Computed properties of HfNi6Ga (P4/mmm)

HfNi6Ga was built from HfNi6Sn (P4/mmm; itself a constructed crystal) by replacing Sn by Ga.

We optimised the atoms and lattice with plane-wave r2SCAN, keeping the symmetry. For comparison we relaxed it with the hybrid HSE06 and PBEsol.

Computing times, on virtual CPUs of a shared AMD EPYC server
Method | k-points | One run
r2SCAN | 10×10×5 | 59 s on 1 CPU
PBEsol | 10×10×5 | 36 s on 1 CPU
r2SCAN+SOC | 10×10×5 | 2.3 min on 8 CPUs
HSE06 | 8×8×4 | 74 s on 4 CPUs
One run is the wall time to compute the 8-atom cell from scratch, at fixed geometry with those k-points, plus any analysis of its bands, orbitals and charges, which differs between methods.

The properties listed below are for a state with no moment on Ni. The resistivity is only the part that phonons cause in a perfect, ordered crystal, by the Boltzmann equation with harmonic phonons and no thermal expansion. In tests, half of 74 compounds measured 1.1 to 2 times r2SCAN's value, or 1.2 to 2.1 times PBEsol's, in part from their defects. A quarter measured more, carbides often several times as much, and a few about a third less than was computed. Spin-orbit coupling is left out, and can matter with Hf: in tests with Ta, W, Re, Ir and Pt, leaving it out put the resistivity 4 to 36% low. The mean over directions is the inverse of the mean conductivity, and is near a polycrystal's value. HSE06 tends to make a metal's bands too wide and its moments too large, so a GGA is often nearer to measurement.

Property | r2SCAN | HSE06 | PBEsol
Formation energy (eV/atom) | −0.383 | −0.373 | −0.435
Volume per atom (Å³) | 11.81 | 11.84 | 11.71
Resistivity from phonons at 300 K (mean over directions), in μΩ cm | 18.3 | n/a | 18.7
Bulk modulus (GPa) | n/a | n/a | 205

It has no band gap in r2SCAN, and the states at the Fermi level are mainly Ni d. It has none in HSE06 either.

At 0 K, r2SCAN finds no imaginary vibration in a supercell of 256 atoms.

The crystal is tetragonal (P4/mmm). Its primitive cell in extended XYZ format, in Å:
8
Lattice="3.6572 0 0 0 3.6572 0 0 0 7.0627" pbc="T T T"
Ni 1.829 1.829 0
Ni 1.829 1.829 3.531
Ni 0 1.829 1.861
Ni 0 1.829 5.202
Ni 1.829 0 1.861
Ni 1.829 0 5.202
Ga 0 0 3.531
Hf 0 0 0